Relaxed structures: CuZnS2O8

Biaxial strain was applied to CuZnS2O8 in the (001) plane. Positive strain is tensile. Indices refer to the conventional cell of the ordered crystal (C2/m). The atoms and the rest of the lattice relaxed, so that the only stress is the imposed one.

CuZnS2O8 (C2/m), spin-polarized, unstable to distortion according to a learned potential, relaxed in PBEsol:
{"group": "C2/m", "cell": {"a": 7.831, "b": 5.239, "c": 6.517, "beta": 91.97}, "sites": [["Cu", "2a", 0, 0, 0], ["O", "4i", 0.2411, 0, 0.0601], ["O", "4i", 0.2471, 0, 0.4394], ["O", "8j", 0.0407, 0.2672, 0.7465], ["S", "4i", 0.1532, 0.5, 0.7474], ["Zn", "2c", 0, 0, 0.5]]}

CuZnS2O8 (C2/m), spin-polarized, unstable to distortion according to a learned potential, relaxed in r2SCAN:
{"group": "C2/m", "cell": {"a": 7.797, "b": 5.251, "c": 6.52, "beta": 92.26}, "sites": [["Cu", "2a", 0, 0, 0], ["O", "4i", 0.2404, 0, 0.062], ["O", "4i", 0.248, 0, 0.4385], ["O", "8j", 0.0409, 0.2689, 0.7461], ["S", "4i", 0.1526, 0.5, 0.7465], ["Zn", "2c", 0, 0, 0.5]]}

CuZnS2O8 (C2/m), +0.75% biaxial strain in the (001) plane, spin-polarized, relaxed in HSE06:
{"group": "C2/m", "cell": {"a": 7.919, "b": 5.283, "c": 6.601, "beta": 92.23}, "sites": [["Cu", "2a", 0, 0, 0], ["O", "4i", 0.2355, 0, 0.0666], ["O", "4i", 0.2436, 0, 0.4349], ["O", "8j", 0.0486, 0.2712, 0.7464], ["S", "4i", 0.1577, 0.5, 0.7465], ["Zn", "2c", 0, 0, 0.5]]}

CuZnS2O8 (C2/m), +0.75% biaxial strain in the (001) plane, spin-polarized, relaxed in PBEsol:
{"group": "C2/m", "cell": {"a": 7.889, "b": 5.278, "c": 6.475, "beta": 92.06}, "sites": [["Cu", "2a", 0, 0, 0], ["O", "4i", 0.2398, 0, 0.0592], ["O", "4i", 0.2458, 0, 0.4402], ["O", "8j", 0.0427, 0.2689, 0.7462], ["S", "4i", 0.1546, 0.5, 0.7471], ["Zn", "2c", 0, 0, 0.5]]}

CuZnS2O8 (C2/m), +0.75% biaxial strain in the (001) plane, spin-polarized, relaxed in r2SCAN:
{"group": "C2/m", "cell": {"a": 7.856, "b": 5.291, "c": 6.477, "beta": 92.32}, "sites": [["Cu", "2a", 0, 0, 0], ["O", "4i", 0.2391, 0, 0.0611], ["O", "4i", 0.2467, 0, 0.4394], ["O", "8j", 0.0428, 0.2706, 0.7459], ["S", "4i", 0.1539, 0.5, 0.7463], ["Zn", "2c", 0, 0, 0.5]]}

CuZnS2O8 (C2/m), +1.5% biaxial strain in the (001) plane, spin-polarized, relaxed in HSE06:
{"group": "C2/m", "cell": {"a": 7.978, "b": 5.322, "c": 6.566, "beta": 92.29}, "sites": [["Cu", "2a", 0, 0, 0], ["O", "4i", 0.2342, 0, 0.066], ["O", "4i", 0.2423, 0, 0.4356], ["O", "8j", 0.0506, 0.2729, 0.7462], ["S", "4i", 0.1591, 0.5, 0.7463], ["Zn", "2c", 0, 0, 0.5]]}

CuZnS2O8 (C2/m), +1.5% biaxial strain in the (001) plane, spin-polarized, relaxed in PBEsol:
{"group": "C2/m", "cell": {"a": 7.948, "b": 5.317, "c": 6.435, "beta": 92.16}, "sites": [["Cu", "2a", 0, 0, 0], ["O", "4i", 0.2385, 0, 0.0584], ["O", "4i", 0.2445, 0, 0.4411], ["O", "8j", 0.0447, 0.2706, 0.7458], ["S", "4i", 0.1559, 0.5, 0.7469], ["Zn", "2c", 0, 0, 0.5]]}

CuZnS2O8 (C2/m), +1.5% biaxial strain in the (001) plane, spin-polarized, relaxed in r2SCAN:
{"group": "C2/m", "cell": {"a": 7.914, "b": 5.33, "c": 6.435, "beta": 92.38}, "sites": [["Cu", "2a", 0, 0, 0], ["O", "4i", 0.2379, 0, 0.0602], ["O", "4i", 0.2455, 0, 0.4403], ["O", "8j", 0.0448, 0.2723, 0.7457], ["S", "4i", 0.1552, 0.5, 0.7462], ["Zn", "2c", 0, 0, 0.5]]}

CuZnS2O8 (C2/m), +2.25% biaxial strain in the (001) plane, spin-polarized, relaxed in HSE06:
{"group": "C2/m", "cell": {"a": 8.037, "b": 5.361, "c": 6.534, "beta": 92.36}, "sites": [["Cu", "2a", 0, 0, 0], ["O", "4i", 0.2329, 0, 0.0655], ["O", "4i", 0.241, 0, 0.4362], ["O", "8j", 0.0527, 0.2745, 0.7459], ["S", "4i", 0.1605, 0.5, 0.746], ["Zn", "2c", 0, 0, 0.5]]}

CuZnS2O8 (C2/m), +2.25% biaxial strain in the (001) plane, spin-polarized, relaxed in PBEsol:
{"group": "C2/m", "cell": {"a": 8.007, "b": 5.356, "c": 6.397, "beta": 92.27}, "sites": [["Cu", "2a", 0, 0, 0], ["O", "4i", 0.2371, 0, 0.0577], ["O", "4i", 0.2432, 0, 0.4419], ["O", "8j", 0.0467, 0.2723, 0.7454], ["S", "4i", 0.1573, 0.5, 0.7465], ["Zn", "2c", 0, 0, 0.5]]}

CuZnS2O8 (C2/m), +2.25% biaxial strain in the (001) plane, spin-polarized, relaxed in r2SCAN:
{"group": "C2/m", "cell": {"a": 7.973, "b": 5.369, "c": 6.395, "beta": 92.43}, "sites": [["Cu", "2a", 0, 0, 0], ["O", "4i", 0.2367, 0, 0.0594], ["O", "4i", 0.2442, 0, 0.4411], ["O", "8j", 0.0467, 0.274, 0.7455], ["S", "4i", 0.1565, 0.5, 0.746], ["Zn", "2c", 0, 0, 0.5]]}

CuZnS2O8 (C2/m), +2.25% biaxial strain in the (001) plane, other dimensions held, spin-polarized, relaxed in HSE06:
{"group": "C2/m", "cell": {"a": 8.037, "b": 5.361, "c": 6.638, "beta": 92.25}, "sites": [["Cu", "2a", 0, 0, 0], ["O", "4i", 0.2317, 0, 0.068], ["O", "4i", 0.239, 0, 0.4334], ["O", "8j", 0.0547, 0.2742, 0.7458], ["S", "4i", 0.1621, 0.5, 0.7462], ["Zn", "2c", 0, 0, 0.5]]}

CuZnS2O8 (C2/m), +2.25% biaxial strain in the (001) plane, other dimensions held, spin-polarized, relaxed in PBEsol:
{"group": "C2/m", "cell": {"a": 8.007, "b": 5.356, "c": 6.517, "beta": 92.02}, "sites": [["Cu", "2a", 0, 0, 0], ["O", "4i", 0.2356, 0, 0.0612], ["O", "4i", 0.2408, 0, 0.4388], ["O", "8j", 0.0492, 0.2718, 0.7454], ["S", "4i", 0.1591, 0.5, 0.7466], ["Zn", "2c", 0, 0, 0.5]]}

CuZnS2O8 (C2/m), +2.25% biaxial strain in the (001) plane, other dimensions held, spin-polarized, relaxed in r2SCAN:
{"group": "C2/m", "cell": {"a": 7.973, "b": 5.369, "c": 6.521, "beta": 92.32}, "sites": [["Cu", "2a", 0, 0, 0], ["O", "4i", 0.2354, 0, 0.0629], ["O", "4i", 0.2422, 0, 0.4377], ["O", "8j", 0.0489, 0.2734, 0.7453], ["S", "4i", 0.1581, 0.5, 0.746], ["Zn", "2c", 0, 0, 0.5]]}
